Relaxed structures from a DFT study of a vacancy of In in In2O3 (Ia-3); on the In site with 6 O at a mean 2.19 Å

They can include metastable forms, forms that only their symmetry keeps from distorting, and reference structures, such as a clean host or a free molecule. Many lattices were held, and may come from another functional. Learned potentials proposed many of the starting structures, and made any amorphous part.

A supercell with the defect (63 In and 96 O atoms, net moment 1 μB), relaxed in HSE06:
159
Lattice="0 -10.157 -10.157 0 -10.157 10.157 -10.157 0 10.157" pbc="T T T"
In -2.177 -10.153 -7.641
In -0.018 -7.616 -7.275
O -0.962 -11.569 -6.416
O -1.452 -8.826 -6.01
In -2.491 -12.378 -5.112
O -1.41 -13.894 -4.103
O -3.767 -8.813 -4.077
O -4.04 -11.607 -3.774
O -1.33 -11.123 -3.652
O -0.98 -6.514 -3.732
O -6.181 -9.714 -3.025
In -2.161 -5.038 -2.551
In -2.161 -15.275 -2.529
In -2.863 -10.156 -2.54
In -4.984 -12.786 -2.297
O -6.181 -10.598 -2.056
O -3.712 -14.285 -1.419
O -1.33 -9.189 -1.429
O -0.964 -3.655 -1.361
O -0.98 -13.799 -1.349
O -4.04 -8.706 -1.306
O -1.408 -16.584 -0.964
O -3.767 -11.5 -1.004
O -1.411 -6.418 -0.978
In -5.079 -15.221 0.006
In -0.007 -15.237 -0.008
In -2.544 -13.036 -0.008
In -7.717 -12.397 0.037
In -2.491 -7.934 0.032
In -0.007 -5.073 -0.013
In -2.521 -2.871 -0.022
In -5.012 -10.083 0.053
O -1.452 -11.487 0.93
O -3.664 -16.573 0.981
O -6.465 -8.806 0.968
O -3.65 -6.41 0.978
O -1.416 -1.342 0.966
O -6.073 -11.563 1.186
O -4.128 -13.796 1.33
O -0.962 -8.743 1.335
O -4.096 -3.648 1.335
O -1 -18.897 1.368
O -1.367 -14.255 1.411
O -6.428 -6.045 1.429
O -1.342 -4.107 1.417
O -8.824 -11.15 1.484
O -3.706 -9.159 1.459
In -0.018 -12.699 2.195
In -5.08 -7.595 2.211
In -0.018 -2.541 2.202
In -2.885 -15.234 2.538
In -7.295 -10.136 2.516
In -2.873 -5.077 2.539
In -2.177 -10.16 2.561
In -5.086 -12.69 2.856
In -0.018 -7.616 2.874
In -5.08 -2.56 2.867
O -3.761 -11.133 3.634
O -6.429 -4.11 3.647
O -3.706 -0.997 3.618
O -4.128 -16.675 3.747
O -1.367 -16.215 3.665
O -6.42 -14.276 3.655
O -9.199 -13.803 3.741
O -0.999 -11.573 3.708
O -8.828 -9.178 3.658
O -6.063 -8.739 3.726
O -4.096 -6.507 3.741
O -1.342 -6.048 3.659
O -6.509 -11.513 4.036
O -3.665 -13.897 4.095
O -1.416 -8.814 4.111
O -8.749 -6.435 4.124
O -3.651 -3.745 4.098
In -5.012 -0.073 5.023
In -2.545 -17.433 5.084
In -5.079 -15.251 5.07
In -0.004 -15.234 5.082
In -7.622 -13.045 5.06
In -2.524 -12.35 5.077
In -10.148 -10.151 5.083
In -5.085 -10.159 5.063
In -7.626 -7.962 5.079
In -2.521 -7.284 5.098
In -5.076 -5.101 5.058
In -0.006 -5.081 5.087
In -7.648 -2.894 5.055
O -1.407 -13.886 6.04
O -8.717 -11.502 6.04
O -3.673 -8.815 6.046
O -6.49 -6.436 6.049
O -6.461 -16.738 6.103
O -6.053 -13.871 6.416
O -4.142 -11.592 6.405
O -9.182 -8.74 6.431
O -0.964 -6.501 6.437
O -6.033 -3.68 6.386
O -3.712 -16.184 6.496
O -8.8 -14.268 6.488
O -1.381 -11.115 6.502
O -6.424 -9.193 6.489
O -3.732 -6.046 6.505
O -8.799 -4.156 6.497
In -10.144 -12.701 7.271
In -5.079 -7.612 7.273
In -4.984 -17.684 7.374
In -7.274 -15.241 7.631
In -7.956 -10.157 7.616
In -2.902 -10.156 7.616
In -7.275 -5.072 7.601
In -10.078 -17.843 7.958
In -5.079 -12.7 7.961
In -10.143 -7.611 7.961
O -8.799 -16.156 8.736
O -3.732 -14.267 8.729
O -6.424 -11.119 8.745
O -1.381 -9.198 8.731
O -8.8 -6.044 8.745
O -6.033 -16.632 8.847
O -9.183 -11.572 8.803
O -4.143 -8.721 8.828
O -6.054 -6.442 8.817
O -9.183 -1.552 8.934
O -6.461 -3.575 9.13
O -6.491 -13.877 9.184
O -3.674 -11.498 9.187
O -8.718 -8.81 9.193
O -8.877 -18.837 9.381
In -7.648 -17.418 10.179
In -5.077 -15.212 10.175
In -7.625 -12.35 10.155
In -10.15 -10.16 10.152
In -5.086 -10.153 10.172
In -2.526 -7.963 10.155
In -7.623 -7.268 10.174
O -8.748 -13.878 11.109
O -6.508 -8.8 11.198
O -8.738 -3.786 11.155
O -9.211 -16.611 11.537
O -6.063 -11.574 11.508
O -9.199 -6.51 11.492
O -8.828 -11.134 11.575
O -3.761 -9.18 11.599
O -6.42 -6.037 11.579
In -5.085 -7.625 12.378
In -7.985 -15.235 12.695
In -7.295 -10.177 12.718
In -7.973 -5.078 12.695
O -8.823 -9.163 13.749
O -9.211 -13.858 13.854
O -6.073 -8.75 14.048
O -8.739 -6.37 14.235
O -6.466 -11.506 14.265
In -7.717 -7.916 15.196
In -10.116 -10.14 15.293
O -8.878 -11.633 16.009
O -9.182 -8.604 16.456
In -10.08 -12.626 17.431
In -10.117 -10.173 20.252
